Relaxed crystal structures

LiBr (F-43m), relaxed in r2SCANh:
{"group": "F-43m", "cell": {"a": 5.847}, "sites": [["Li", "4a", 0, 0, 0], ["Br", "4c", 0.25, 0.25, 0.25]]}

KF (F-43m), relaxed in r2SCANh:
{"group": "F-43m", "cell": {"a": 5.873}, "sites": [["K", "4a", 0, 0, 0], ["F", "4c", 0.25, 0.25, 0.25]]}

CuBr (F-43m), relaxed in r2SCANh:
{"group": "F-43m", "cell": {"a": 5.67}, "sites": [["Cu", "4a", 0, 0, 0], ["Br", "4c", 0.25, 0.25, 0.25]]}

BeO (F-43m), relaxed in r2SCANh:
{"group": "F-43m", "cell": {"a": 3.787}, "sites": [["Be", "4a", 0, 0, 0], ["O", "4c", 0.25, 0.25, 0.25]]}
